Relaxed crystal structures

CuZn2AlTe4 (I-42m), relaxed in HSE06+D3:
{"group": "I-42m", "cell": {"a": 6.01, "c": 11.922}, "sites": [["Cu", "2a", 0, 0, 0], ["Zn", "4d", 0, 0.5, 0.25], ["Al", "2b", 0, 0, 0.5], ["Te", "8i", 0.2476, 0.2476, 0.1225]]}

AgZn2GaTe4 (I-42m), relaxed in HSE06+D3:
{"group": "I-42m", "cell": {"a": 6.152, "c": 11.988}, "sites": [["Ag", "2a", 0, 0, 0], ["Zn", "4d", 0, 0.5, 0.25], ["Ga", "2b", 0, 0, 0.5], ["Te", "8i", 0.2594, 0.2594, 0.128]]}
